Relaxed structures from a DFT study of the MnP-type NiSi(010) / 7 S atoms per nm² / MnP-type NiSi(010) junction

They can include metastable forms and reference structures, such as a clean host or a free molecule. Learned potentials proposed many of the starting structures, and made any amorphous part.

The stack (57 Ni, 4 S and 57 Si atoms), relaxed in r2SCAN under constraints:
118
Lattice="7.5596 0 0 0.6488 7.5317 0 0 0 38" pbc="T T F"
Si 1.579 0.156 6.5
Si 6.043 0.783 6.5
Ni 2.607 2.285 6.5
Ni 0.378 3.708 6.5
Si 5.683 3.921 6.5
Si 2.587 4.549 6.5
Ni 6.711 6.051 6.5
Ni 4.482 7.474 6.5
Ni 0 0 8.172
Si 4.123 1.502 8.172
Si 1.027 2.13 8.172
Ni 6.333 2.343 8.172
Ni 4.104 3.766 8.172
Si 0.668 5.268 8.172
Si 5.132 5.895 8.172
Ni 2.878 6.109 8.172
Si 1.579 0.156 9.844
Si 6.043 0.783 9.844
Ni 2.607 2.285 9.844
Ni 0.378 3.708 9.844
Si 5.683 3.921 9.844
Si 2.587 4.549 9.844
Ni 6.711 6.051 9.844
Ni 4.482 7.474 9.844
Ni 7.559 0.003 11.52
Si 4.129 1.507 11.501
Si 1.023 2.132 11.504
Ni 6.325 2.352 11.518
Ni 4.098 3.773 11.509
Si 0.675 5.27 11.512
Si 5.13 5.884 11.506
Ni 2.877 6.111 11.508
Si 1.606 0.176 13.156
Si 6.012 0.777 13.16
Ni 2.622 2.292 13.154
Ni 0.384 3.708 13.164
Si 5.675 3.936 13.194
Si 2.587 4.553 13.197
Ni 6.697 6.039 13.169
Ni 4.488 7.467 13.163
Ni 7.546 0.002 14.73
Si 1.043 2.138 14.848
Ni 6.337 2.343 14.805
Si 4.119 1.504 14.862
Ni 4.117 3.761 14.89
Si 0.666 5.273 14.865
Si 5.095 5.909 14.889
Ni 2.863 6.124 14.866
Si 1.595 0.225 16.367
Si 6.088 0.726 16.445
Ni 6.676 5.963 16.406
Ni 3.879 0.003 16.516
Ni 2.646 2.277 16.485
Ni 0.452 3.693 16.469
Si 5.722 3.864 16.545
Si 2.656 4.55 16.495
Si 0.349 0.422 18.361
S 4.111 1.495 18.36
Ni 6.263 2.251 18.362
S 1.029 2.667 18.361
S 3.486 5.367 18.362
S 7.572 6.012 18.361
Ni 3.876 0.001 20.205
Ni 2.642 2.276 20.236
Si 5.718 3.864 20.177
Si 2.652 4.549 20.227
Si 6.085 0.724 20.277
Ni 0.447 3.691 20.252
Ni 6.673 5.963 20.316
Si 1.592 0.225 20.356
Ni 4.114 3.76 21.831
Si 5.091 5.908 21.832
Si 4.115 1.503 21.859
Si 1.039 2.137 21.874
Ni 6.332 2.341 21.916
Si 0.662 5.271 21.857
Ni 2.859 6.122 21.856
Ni 7.542 0 21.992
Si 5.67 3.935 23.528
Si 2.583 4.551 23.525
Si 1.602 0.174 23.567
Si 6.008 0.776 23.562
Ni 2.619 2.29 23.568
Ni 0.38 3.707 23.558
Ni 6.693 6.038 23.553
Ni 4.484 7.466 23.559
Ni 7.555 0.002 25.202
Si 4.125 1.505 25.222
Si 1.02 2.131 25.218
Ni 6.321 2.351 25.204
Ni 4.094 3.771 25.213
Si 0.671 5.268 25.21
Si 5.126 5.883 25.216
Ni 2.873 6.11 25.214
Si 1.575 0.154 26.878
Si 6.039 0.781 26.878
Ni 2.603 2.284 26.878
Ni 0.374 3.706 26.878
Si 5.679 3.92 26.878
Si 2.583 4.547 26.878
Ni 6.707 6.049 26.878
Ni 4.478 7.472 26.878
Si 4.119 1.501 28.55
Si 1.023 2.128 28.55
Ni 6.329 2.341 28.55
Ni 4.1 3.764 28.55
Si 0.664 5.266 28.55
Si 5.128 5.894 28.55
Ni 2.874 6.107 28.55
Ni 8.204 7.53 28.55
Si 1.575 0.154 30.222
Si 6.039 0.781 30.222
Ni 2.603 2.284 30.222
Ni 0.374 3.706 30.222
Si 5.679 3.92 30.222
Si 2.583 4.547 30.222
Ni 6.707 6.049 30.222
Ni 4.478 7.472 30.222

The stack (58 Ni, 4 S and 58 Si atoms), relaxed in r2SCAN under constraints:
120
Lattice="7.5596 0 0 0.6488 7.5317 0 0 0 38" pbc="T T F"
Si 1.579 0.156 6.5
Si 6.043 0.783 6.5
Ni 2.607 2.285 6.5
Ni 0.378 3.708 6.5
Si 5.683 3.921 6.5
Si 2.587 4.549 6.5
Ni 6.711 6.051 6.5
Ni 4.482 7.474 6.5
Ni 0 0 8.172
Si 4.123 1.502 8.172
Si 1.027 2.13 8.172
Ni 6.333 2.343 8.172
Ni 4.104 3.766 8.172
Si 0.668 5.268 8.172
Si 5.132 5.895 8.172
Ni 2.878 6.109 8.172
Si 1.579 0.156 9.844
Si 6.043 0.783 9.844
Ni 2.607 2.285 9.844
Ni 0.378 3.708 9.844
Si 5.683 3.921 9.844
Si 2.587 4.549 9.844
Ni 6.711 6.051 9.844
Ni 4.482 7.474 9.844
Ni 0 0.003 11.512
Si 4.127 1.505 11.508
Si 1.024 2.121 11.509
Ni 6.329 2.347 11.517
Ni 4.098 3.773 11.511
Si 0.681 5.27 11.508
Si 5.124 5.892 11.502
Ni 2.872 6.115 11.506
Si 1.589 0.151 13.194
Si 6.029 0.77 13.17
Ni 2.605 2.287 13.157
Ni 0.381 3.71 13.161
Si 5.678 3.946 13.173
Si 2.572 4.566 13.196
Ni 6.714 6.045 13.155
Ni 4.485 7.465 13.161
Ni 0.006 0.001 14.832
Si 4.112 1.522 14.846
Ni 6.332 2.354 14.786
Ni 4.076 3.778 14.824
Si 1.026 2.13 14.865
Si 0.676 5.274 14.869
Si 5.125 5.914 14.866
Ni 2.856 6.087 14.914
Si 5.702 3.961 16.346
Si 5.986 0.725 16.356
Ni 2.627 2.265 16.4
Ni 0.45 3.71 16.413
Ni 4.518 7.474 16.406
Si 1.607 0.168 16.469
Ni 6.742 5.993 16.467
Si 2.696 4.542 16.65
S 6.516 1.66 18.333
Ni 6.395 3.898 18.442
S 2.366 2.273 18.637
S 7.578 5.836 18.64
S 4.612 6.98 18.615
Si 0.886 0.532 18.723
Si 4.164 4.82 18.716
Ni 1.328 4.173 18.874
Ni 6.42 1.424 20.644
Si 7.357 3.563 20.627
Si 3.799 7.174 20.65
Si 2.995 2.88 20.679
Ni 5.083 3.748 20.651
Ni 2.853 5.095 20.736
Si 7.111 6.671 20.718
Ni 1.65 7.495 20.88
Si 4.89 2.123 22.218
Ni 5.481 7.394 22.207
Ni 2.666 1.308 22.266
Si 0.37 1.582 22.285
Ni 1.422 3.609 22.3
Ni 6.717 5.053 22.296
Si 4.486 5.265 22.265
Si 1.338 5.839 22.317
Si 2.947 2.841 23.946
Si 7.381 3.477 23.95
Ni 5.129 3.693 23.947
Si 6.995 6.634 23.938
Si 3.933 7.252 23.921
Ni 1.665 7.471 23.899
Ni 6.339 1.36 23.968
Ni 2.907 5.111 23.954
Ni 2.629 1.287 25.608
Si 0.381 1.5 25.607
Si 4.826 2.137 25.613
Ni 1.401 3.639 25.612
Ni 6.732 5.061 25.613
Si 4.48 5.279 25.611
Si 1.378 5.914 25.589
Ni 5.5 7.4 25.616
Ni 6.349 1.353 27.276
Si 2.913 2.856 27.276
Si 7.376 3.483 27.276
Ni 5.123 3.696 27.276
Ni 2.894 5.119 27.276
Si 7.017 6.621 27.276
Si 3.921 7.249 27.276
Ni 1.667 7.462 27.276
Ni 2.622 1.296 28.948
Si 0.369 1.509 28.948
Si 4.832 2.136 28.948
Ni 1.396 3.639 28.948
Ni 6.726 5.061 28.948
Si 4.473 5.275 28.948
Si 1.377 5.902 28.948
Ni 5.5 7.404 28.948
Ni 6.349 1.353 30.62
Si 2.913 2.856 30.62
Si 7.376 3.483 30.62
Ni 5.123 3.696 30.62
Ni 2.894 5.119 30.62
Si 7.017 6.621 30.62
Si 3.921 7.249 30.62
Ni 1.667 7.462 30.62

The stack (56 Ni, 4 S and 56 Si atoms), relaxed in r2SCAN under constraints:
116
Lattice="7.5596 0 0 0.6488 7.5317 0 0 0 38" pbc="T T F"
Si 1.579 0.156 6.5
Si 6.043 0.783 6.5
Ni 2.607 2.285 6.5
Ni 0.378 3.708 6.5
Si 5.683 3.921 6.5
Si 2.587 4.549 6.5
Ni 6.711 6.051 6.5
Ni 4.482 7.474 6.5
Ni 0 0 8.172
Si 4.123 1.502 8.172
Si 1.027 2.13 8.172
Ni 6.333 2.343 8.172
Ni 4.104 3.766 8.172
Si 0.668 5.268 8.172
Si 5.132 5.895 8.172
Ni 2.878 6.109 8.172
Si 1.579 0.156 9.844
Si 6.043 0.783 9.844
Ni 2.607 2.285 9.844
Ni 0.378 3.708 9.844
Si 5.683 3.921 9.844
Si 2.587 4.549 9.844
Ni 6.711 6.051 9.844
Ni 4.482 7.474 9.844
Si 4.109 1.501 11.522
Si 1.025 2.122 11.51
Ni 6.325 2.348 11.508
Ni 4.098 3.778 11.531
Si 0.683 5.27 11.502
Si 5.132 5.905 11.51
Ni 2.881 6.115 11.499
Ni 0.654 7.528 11.514
Si 6.012 0.765 13.135
Si 1.618 0.145 13.173
Ni 2.588 2.281 13.167
Ni 0.378 3.718 13.154
Si 5.698 3.972 13.169
Si 2.55 4.58 13.202
Ni 6.738 6.051 13.154
Ni 4.496 7.459 13.213
Ni 0.007 0.004 14.732
Ni 6.309 2.343 14.682
Ni 4.072 3.785 14.7
Si 0.967 2.148 14.834
Si 4.106 1.544 14.884
Si 0.692 5.228 14.911
Si 5.191 5.857 14.873
Ni 2.897 6.07 14.952
Ni 2.563 2.313 16.344
Si 1.618 0.227 16.406
Si 5.976 0.86 16.4
Ni 6.801 6.161 16.4
Ni 7.705 3.669 16.453
Ni 4.518 7.425 16.533
Si 3.578 4.651 16.707
Si 5.74 4.661 17.684
S 1.883 3.835 17.843
S 6.373 2.477 17.879
S 0.779 7.105 17.879
S 4.389 7.48 18.779
Ni 0.151 0.064 20.063
Ni 6.36 2.339 20.133
Si 2.032 4.104 20.098
Si 6.277 4.647 20.057
Si 5.41 0.3 20.244
Si 2.277 0.83 20.25
Ni 4.213 3.794 20.336
Ni 3.062 6.14 20.286
Ni 0.358 3.915 21.621
Si 0.305 1.639 21.706
Ni 2.542 2.458 21.721
Si 1.37 6.049 21.711
Ni 6.691 6.214 21.708
Si 4.823 2.212 21.777
Si 4.528 5.39 21.812
Ni 3.801 0.115 21.947
Ni 0.086 0.046 23.436
Si 2.229 0.93 23.426
Ni 6.431 2.401 23.448
Ni 4.18 3.813 23.439
Si 1.905 4.038 23.376
Si 6.429 4.659 23.404
Ni 2.937 6.162 23.437
Si 5.438 0.276 23.464
Ni 3.801 0.12 25.056
Si 0.373 1.619 25.102
Si 4.826 2.247 25.097
Ni 2.566 2.469 25.095
Ni 0.348 3.883 25.09
Si 4.481 5.382 25.085
Si 1.377 5.991 25.096
Ni 6.689 6.219 25.105
Ni 0.078 0.054 26.757
Si 5.384 0.267 26.757
Si 2.288 0.895 26.757
Ni 6.411 2.397 26.757
Ni 4.182 3.82 26.757
Si 1.928 4.033 26.757
Si 6.392 4.661 26.757
Ni 2.956 6.163 26.757
Ni 3.805 0.112 28.429
Si 0.368 1.614 28.429
Si 4.832 2.241 28.429
Ni 2.578 2.455 28.429
Ni 0.349 3.878 28.429
Si 4.473 5.38 28.429
Si 1.377 6.007 28.429
Ni 6.682 6.221 28.429
Ni 0.078 0.054 30.101
Si 5.384 0.267 30.101
Si 2.288 0.895 30.101
Ni 6.411 2.397 30.101
Ni 4.182 3.82 30.101
Si 1.928 4.033 30.101
Si 6.392 4.661 30.101
Ni 2.956 6.163 30.101

The stack (58 Ni, 4 S and 58 Si atoms), relaxed in r2SCAN under constraints:
120
Lattice="7.5596 0 0 0.6488 7.5317 0 0 0 38" pbc="T T F"
Si 1.579 0.156 6.5
Si 6.043 0.783 6.5
Ni 2.607 2.285 6.5
Ni 0.378 3.708 6.5
Si 5.683 3.921 6.5
Si 2.587 4.549 6.5
Ni 6.711 6.051 6.5
Ni 4.482 7.474 6.5
Ni 0 0 8.172
Si 4.123 1.502 8.172
Si 1.027 2.13 8.172
Ni 6.333 2.343 8.172
Ni 4.104 3.766 8.172
Si 0.668 5.268 8.172
Si 5.132 5.895 8.172
Ni 2.878 6.109 8.172
Si 1.579 0.156 9.844
Si 6.043 0.783 9.844
Ni 2.607 2.285 9.844
Ni 0.378 3.708 9.844
Si 5.683 3.921 9.844
Si 2.587 4.549 9.844
Ni 6.711 6.051 9.844
Ni 4.482 7.474 9.844
Ni 7.557 0.006 11.519
Si 4.132 1.505 11.506
Si 1.024 2.125 11.507
Ni 6.329 2.349 11.509
Ni 4.102 3.771 11.509
Si 0.668 5.27 11.51
Si 5.13 5.893 11.509
Ni 2.871 6.111 11.516
Si 1.581 0.175 13.18
Si 6.02 0.791 13.184
Ni 2.612 2.279 13.161
Ni 0.378 3.696 13.164
Si 5.689 3.937 13.179
Si 2.568 4.538 13.17
Ni 6.715 6.052 13.168
Ni 4.485 7.474 13.159
Ni 7.548 0.023 14.823
Ni 4.099 3.788 14.818
Ni 2.867 6.117 14.793
Si 4.112 1.513 14.878
Si 1.028 2.126 14.868
Ni 6.311 2.343 14.855
Si 0.671 5.256 14.861
Si 5.132 5.923 14.868
Si 5.721 3.979 16.43
Si 2.545 4.525 16.436
Ni 6.783 6.034 16.429
Si 1.591 0.146 16.473
Ni 2.614 2.218 16.479
Ni 0.425 3.634 16.474
Ni 4.538 7.457 16.451
Si 6.029 0.785 16.55
Ni 0.242 0.222 18.484
Ni 5.948 2.125 18.482
S 3.685 2.31 18.483
S 0.498 2.45 18.483
Si 4.649 4.276 18.484
S 7.581 5.707 18.483
Si 2.298 5.798 18.483
S 4.396 6.577 18.483
Si 6.031 0.785 20.415
Si 1.594 0.145 20.493
Ni 2.617 2.216 20.489
Ni 0.428 3.633 20.494
Si 5.725 3.977 20.537
Si 2.548 4.523 20.53
Ni 6.786 6.033 20.537
Ni 4.541 7.456 20.516
Ni 7.551 0.021 22.144
Si 4.115 1.511 22.089
Si 1.031 2.124 22.1
Ni 6.313 2.341 22.112
Ni 4.102 3.787 22.149
Si 0.674 5.255 22.106
Si 5.135 5.922 22.099
Ni 2.869 6.116 22.174
Si 1.584 0.174 23.787
Si 6.022 0.79 23.783
Ni 2.615 2.277 23.806
Ni 0.381 3.695 23.802
Si 5.692 3.935 23.788
Si 2.571 4.537 23.797
Ni 6.718 6.05 23.799
Ni 4.488 7.473 23.807
Ni 0 0.005 25.448
Si 4.135 1.503 25.461
Si 1.027 2.124 25.46
Ni 6.332 2.347 25.459
Ni 4.105 3.769 25.458
Si 0.671 5.269 25.457
Si 5.133 5.892 25.458
Ni 2.874 6.11 25.452
Si 1.582 0.154 27.123
Si 6.046 0.781 27.123
Ni 2.61 2.284 27.123
Ni 0.381 3.706 27.123
Si 5.686 3.92 27.123
Si 2.59 4.547 27.123
Ni 6.714 6.049 27.123
Ni 4.485 7.472 27.123
Si 4.126 1.501 28.795
Si 1.03 2.128 28.795
Ni 6.336 2.341 28.795
Ni 4.107 3.764 28.795
Si 0.671 5.266 28.795
Si 5.135 5.894 28.795
Ni 2.881 6.107 28.795
Ni 0.652 7.53 28.795
Si 1.582 0.154 30.467
Si 6.046 0.781 30.467
Ni 2.61 2.284 30.467
Ni 0.381 3.706 30.467
Si 5.686 3.92 30.467
Si 2.59 4.547 30.467
Ni 6.714 6.049 30.467
Ni 4.485 7.472 30.467

The stack (57 Ni, 4 S and 57 Si atoms), relaxed in r2SCAN under constraints:
118
Lattice="7.5596 0 0 0.6488 7.5317 0 0 0 38" pbc="T T F"
Si 1.579 0.156 6.5
Si 6.043 0.783 6.5
Ni 2.607 2.285 6.5
Ni 0.378 3.708 6.5
Si 5.683 3.921 6.5
Si 2.587 4.549 6.5
Ni 6.711 6.051 6.5
Ni 4.482 7.474 6.5
Ni 0 0 8.172
Si 4.123 1.502 8.172
Si 1.027 2.13 8.172
Ni 6.333 2.343 8.172
Ni 4.104 3.766 8.172
Si 0.668 5.268 8.172
Si 5.132 5.895 8.172
Ni 2.878 6.109 8.172
Si 1.579 0.156 9.844
Si 6.043 0.783 9.844
Ni 2.607 2.285 9.844
Ni 0.378 3.708 9.844
Si 5.683 3.921 9.844
Si 2.587 4.549 9.844
Ni 6.711 6.051 9.844
Ni 4.482 7.474 9.844
Ni 7.555 0.004 11.538
Si 4.133 1.505 11.499
Si 1.022 2.129 11.501
Ni 6.331 2.355 11.499
Ni 4.098 3.77 11.51
Si 0.664 5.271 11.524
Si 5.131 5.883 11.511
Ni 2.876 6.104 11.512
Ni 2.623 2.282 13.14
Si 1.618 0.154 13.161
Si 6.012 0.821 13.179
Ni 0.382 3.703 13.181
Si 5.694 3.906 13.182
Si 2.592 4.545 13.205
Ni 6.673 6.054 13.196
Ni 4.494 7.466 13.166
Ni 8.174 7.517 14.71
Si 1.022 2.057 14.804
Si 4.106 1.51 14.864
Ni 6.328 2.332 14.927
Ni 4.153 3.768 14.856
Si 0.55 5.265 14.881
Ni 2.847 6.083 14.897
Si 5.135 5.982 14.963
Si 6.081 0.507 16.445
Si 2.588 4.37 16.361
Si 1.434 0.028 16.495
Ni 2.518 2.12 16.475
Ni 0.431 3.718 16.541
Si 5.784 4.106 16.491
Ni 4.477 7.524 16.568
Si 5.305 5.956 18.004
Ni 6.1 2.169 18.09
S 3.917 1.651 18.213
Si 0.46 5.344 18.163
Ni 7.557 0.043 18.303
S 0.734 2.235 18.267
S 3.264 5.069 18.32
Ni 6.629 5.954 19.891
Si 1.56 0.061 20.05
Si 6.061 0.69 20.026
S 5.82 3.696 19.974
Ni 0.474 3.751 20.028
Ni 4.538 7.441 19.954
Ni 2.675 2.089 20.108
Si 2.606 4.331 20.242
Si 4.161 1.413 21.695
Si 1.096 2.045 21.712
Ni 6.387 2.281 21.681
Ni 4.229 3.711 21.679
Si 0.702 5.249 21.697
Si 5.167 5.947 21.672
Ni 2.925 6.063 21.674
Ni 0.658 7.487 21.743
Si 1.645 0.109 23.371
Si 6.086 0.758 23.382
Ni 2.68 2.235 23.404
Ni 0.455 3.662 23.358
Si 5.755 3.89 23.375
Si 2.678 4.495 23.353
Ni 6.76 6.011 23.37
Ni 4.539 7.426 23.397
Ni 6.394 2.31 25.049
Ni 4.164 3.733 25.048
Si 0.734 5.221 25.034
Ni 2.939 6.065 25.04
Ni 0.713 7.493 25.029
Si 4.195 1.468 25.055
Si 1.085 2.093 25.05
Si 5.197 5.841 25.05
Si 1.644 0.114 26.713
Si 6.108 0.741 26.713
Ni 2.672 2.244 26.713
Ni 0.443 3.666 26.713
Si 5.749 3.88 26.713
Si 2.653 4.507 26.713
Ni 6.776 6.01 26.713
Ni 4.547 7.432 26.713
Si 4.189 1.461 28.385
Si 1.093 2.088 28.385
Ni 6.398 2.301 28.385
Ni 4.169 3.724 28.385
Si 0.733 5.226 28.385
Si 5.197 5.854 28.385
Ni 2.943 6.067 28.385
Ni 0.714 7.49 28.385
Si 1.644 0.114 30.057
Si 6.108 0.741 30.057
Ni 2.672 2.244 30.057
Ni 0.443 3.666 30.057
Si 5.749 3.88 30.057
Si 2.653 4.507 30.057
Ni 6.776 6.01 30.057
Ni 4.547 7.432 30.057

The stack (55 Ni, 4 S and 55 Si atoms), relaxed in r2SCAN under constraints:
114
Lattice="7.5596 0 0 0.6488 7.5317 0 0 0 38" pbc="T T F"
Si 1.579 0.156 6.5
Si 6.043 0.783 6.5
Ni 2.607 2.285 6.5
Ni 0.378 3.708 6.5
Si 5.683 3.921 6.5
Si 2.587 4.549 6.5
Ni 6.711 6.051 6.5
Ni 4.482 7.474 6.5
Ni 0 0 8.172
Si 4.123 1.502 8.172
Si 1.027 2.13 8.172
Ni 6.333 2.343 8.172
Ni 4.104 3.766 8.172
Si 0.668 5.268 8.172
Si 5.132 5.895 8.172
Ni 2.878 6.109 8.172
Si 1.579 0.156 9.844
Si 6.043 0.783 9.844
Ni 2.607 2.285 9.844
Ni 0.378 3.708 9.844
Si 5.683 3.921 9.844
Si 2.587 4.549 9.844
Ni 6.711 6.051 9.844
Ni 4.482 7.474 9.844
Ni 7.559 0.007 11.546
Si 4.126 1.508 11.509
Si 1.03 2.128 11.505
Ni 6.333 2.348 11.496
Ni 4.102 3.773 11.543
Si 0.671 5.273 11.509
Si 5.134 5.894 11.505
Ni 2.878 6.113 11.496
Si 1.623 0.167 13.16
Si 6.012 0.81 13.182
Ni 2.598 2.286 13.177
Ni 0.386 3.694 13.167
Si 5.724 3.934 13.159
Si 2.553 4.574 13.181
Ni 6.706 6.051 13.174
Ni 4.493 7.46 13.166
Ni 0.008 0.006 14.71
Ni 4.108 3.774 14.717
Si 4.104 1.493 14.851
Si 0.997 2.172 14.906
Ni 6.316 2.353 14.91
Si 0.643 5.248 14.866
Si 5.105 5.91 14.889
Ni 2.856 6.104 14.909
Si 1.598 0.217 16.42
Si 6.034 0.711 16.388
Ni 2.648 2.238 16.386
Si 2.571 4.467 16.405
Ni 6.743 6.009 16.387
Si 5.688 3.967 16.452
Ni 4.538 7.476 16.536
Ni 0.419 3.724 16.598
S 3.994 3.539 17.92
S 8.125 7.337 17.88
S 4.515 7.043 18.723
S 0.492 3.459 18.866
Ni 4.177 3.407 20.085
Ni 1.845 4.716 20.127
Ni 0.623 7.112 20.088
Si 6.359 3.154 20.195
Si 2.877 6.787 20.206
Si 5.982 6.68 20.343
Si 6.912 1.168 21.567
Si 3.765 1.792 21.598
Ni 5.721 4.784 21.729
Si 3.443 4.856 21.686
Si 7.947 5.534 21.701
Ni 1.619 0.87 21.752
Ni 0.364 3.281 21.889
Ni 4.431 7.044 21.933
Ni 5.323 1.037 23.31
Si 1.917 2.453 23.355
Si 6.311 3.133 23.396
Ni 4.083 3.34 23.409
Ni 1.86 4.74 23.399
Si 6.021 6.274 23.422
Ni 8.156 7.117 23.421
Si 2.804 6.862 23.45
Si 6.872 1.161 25.037
Si 3.799 1.772 25.045
Ni 0.362 3.267 25.036
Ni 4.466 7.047 25.023
Ni 1.576 0.938 25.075
Ni 5.691 4.697 25.074
Si 3.435 4.909 25.056
Si 7.901 5.531 25.056
Ni 5.311 0.996 26.719
Si 1.875 2.498 26.719
Si 6.339 3.125 26.719
Ni 4.085 3.339 26.719
Ni 1.856 4.762 26.719
Si 5.979 6.264 26.719
Si 2.883 6.891 26.719
Ni 0.63 7.105 26.719
Ni 1.585 0.938 28.391
Si 6.891 1.151 28.391
Si 3.795 1.779 28.391
Ni 0.358 3.281 28.391
Ni 5.689 4.704 28.391
Si 3.435 4.917 28.391
Si 7.899 5.545 28.391
Ni 4.462 7.047 28.391
Ni 5.311 0.996 30.063
Si 1.875 2.498 30.063
Si 6.339 3.125 30.063
Ni 4.085 3.339 30.063
Ni 1.856 4.762 30.063
Si 5.979 6.264 30.063
Si 2.883 6.891 30.063
Ni 0.63 7.105 30.063

One of the parted halves (28 Ni, 3 S and 28 Si atoms), relaxed in r2SCAN with the first 24 atoms held:
59
Lattice="7.5596 0 0 0.6488 7.5317 0 0 0 38" pbc="T T F"
Si 4.328 1.279 26.849
Si 1.232 1.906 26.849
Ni 6.538 2.119 26.849
Ni 4.309 3.542 26.849
Si 0.873 5.044 26.849
Si 5.336 5.672 26.849
Ni 3.083 5.885 26.849
Ni 0.854 7.308 26.849
Si 6.248 0.559 28.521
Ni 2.811 2.062 28.521
Ni 0.582 3.484 28.521
Si 5.888 3.698 28.521
Si 2.792 4.325 28.521
Ni 6.916 5.827 28.521
Ni 4.686 7.25 28.521
Si 2.433 7.464 28.521
Si 4.328 1.279 30.193
Si 1.232 1.906 30.193
Ni 6.538 2.119 30.193
Ni 4.309 3.542 30.193
Si 0.873 5.044 30.193
Si 5.336 5.672 30.193
Ni 3.083 5.885 30.193
Ni 0.854 7.308 30.193
S 2.942 0.391 18.681
S 0.54 3.167 18.862
S 6.909 6.181 18.852
Si 1.456 1.515 19.953
Si 0.947 5.021 20.1
Si 4.319 1.331 20.211
Ni 6.558 2.098 20.244
Ni 3.081 6.015 20.213
Si 5.335 5.628 20.282
Ni 4.331 3.6 20.358
Ni 0.79 7.257 20.354
Si 6.226 0.544 21.833
Ni 2.767 2.062 21.771
Si 5.953 3.683 21.827
Si 2.786 4.354 21.773
Ni 0.628 3.526 21.916
Ni 4.719 7.246 21.894
Si 2.436 7.457 21.898
Ni 6.946 5.78 21.983
Si 4.331 1.304 23.499
Si 1.246 1.9 23.495
Ni 6.547 2.126 23.491
Ni 4.296 3.548 23.468
Si 5.324 5.637 23.541
Ni 3.087 5.883 23.519
Ni 0.85 7.309 23.541
Si 0.921 5.042 23.559
Si 6.244 0.572 25.171
Ni 2.818 2.058 25.183
Ni 0.591 3.475 25.188
Si 5.882 3.677 25.167
Si 2.807 4.317 25.185
Ni 6.912 5.829 25.177
Ni 4.688 7.255 25.164
Si 2.435 7.473 25.187

One of the parted halves (28 Ni, 2 S and 28 Si atoms), relaxed in r2SCAN with the first 24 atoms held:
58
Lattice="7.5596 0 0 0.6488 7.5317 0 0 0 38" pbc="T T F"
Si 1.579 0.156 6.5
Si 6.043 0.783 6.5
Ni 2.607 2.285 6.5
Ni 0.378 3.708 6.5
Si 5.683 3.921 6.5
Si 2.587 4.549 6.5
Ni 6.711 6.051 6.5
Ni 4.482 7.474 6.5
Ni 0 0 8.172
Si 4.123 1.502 8.172
Si 1.027 2.13 8.172
Ni 6.333 2.343 8.172
Ni 4.104 3.766 8.172
Si 0.668 5.268 8.172
Si 5.132 5.895 8.172
Ni 2.878 6.109 8.172
Si 1.579 0.156 9.844
Si 6.043 0.783 9.844
Ni 2.607 2.285 9.844
Ni 0.378 3.708 9.844
Si 5.683 3.921 9.844
Si 2.587 4.549 9.844
Ni 6.711 6.051 9.844
Ni 4.482 7.474 9.844
Ni 0.001 0.007 11.545
Si 4.128 1.498 11.517
Si 1.022 2.135 11.503
Ni 6.334 2.35 11.492
Ni 4.106 3.773 11.545
Si 0.672 5.264 11.517
Si 5.127 5.901 11.503
Ni 2.879 6.116 11.493
Si 1.628 0.159 13.164
Si 6.021 0.824 13.19
Ni 2.6 2.295 13.151
Ni 0.392 3.695 13.199
Si 5.731 3.924 13.164
Si 2.565 4.59 13.19
Ni 6.705 6.061 13.152
Ni 4.496 7.46 13.199
Ni 0.005 0.019 14.717
Ni 4.109 3.785 14.717
Si 4.112 1.538 14.815
Si 0.657 5.304 14.815
Si 1.028 2.104 14.882
Ni 6.313 2.331 14.949
Si 5.133 5.871 14.882
Ni 2.858 6.096 14.948
Ni 0.422 3.713 16.343
Ni 4.526 7.479 16.343
Ni 2.667 2.235 16.407
Ni 6.773 6.002 16.407
Si 1.587 0.21 16.491
Si 6.006 0.705 16.474
Si 5.691 3.977 16.492
Si 2.551 4.471 16.475
S 3.994 3.626 17.927
S 8.098 7.395 17.926

One of the parted halves (28 Ni, 2 S and 28 Si atoms), relaxed in r2SCAN with the first 24 atoms held:
58
Lattice="7.5596 0 0 0.6488 7.5317 0 0 0 38" pbc="T T F"
Si 4.328 1.279 26.849
Si 1.232 1.906 26.849
Ni 6.538 2.119 26.849
Ni 4.309 3.542 26.849
Si 0.873 5.044 26.849
Si 5.336 5.672 26.849
Ni 3.083 5.885 26.849
Ni 0.854 7.308 26.849
Si 6.248 0.559 28.521
Ni 2.811 2.062 28.521
Ni 0.582 3.484 28.521
Si 5.888 3.698 28.521
Si 2.792 4.325 28.521
Ni 6.916 5.827 28.521
Ni 4.686 7.25 28.521
Si 2.433 7.464 28.521
Si 4.328 1.279 30.193
Si 1.232 1.906 30.193
Ni 6.538 2.119 30.193
Ni 4.309 3.542 30.193
Si 0.873 5.044 30.193
Si 5.336 5.672 30.193
Ni 3.083 5.885 30.193
Ni 0.854 7.308 30.193
S 0.438 3.384 18.769
S 4.544 7.15 18.77
Si 4.384 1.282 20.203
Si 1.154 1.874 20.22
Si 0.928 5.048 20.203
Si 5.257 5.639 20.221
Ni 6.496 2.184 20.288
Ni 3.04 5.951 20.289
Ni 4.318 3.585 20.351
Ni 0.863 7.351 20.352
Ni 2.796 2.042 21.747
Ni 6.901 5.808 21.748
Si 6.222 0.561 21.812
Si 2.766 4.327 21.812
Si 5.922 3.683 21.88
Si 2.467 7.45 21.88
Ni 0.601 3.486 21.977
Ni 4.705 7.252 21.977
Si 4.335 1.325 23.531
Si 1.27 1.881 23.505
Ni 6.546 2.113 23.541
Ni 4.297 3.557 23.497
Si 0.88 5.091 23.531
Si 5.374 5.646 23.504
Ni 3.09 5.878 23.541
Ni 0.842 7.323 23.497
Ni 0.59 3.483 25.149
Ni 4.694 7.249 25.149
Si 6.251 0.554 25.19
Ni 2.817 2.062 25.202
Si 5.885 3.701 25.178
Si 2.796 4.32 25.191
Ni 6.921 5.828 25.202
Si 2.429 7.467 25.178
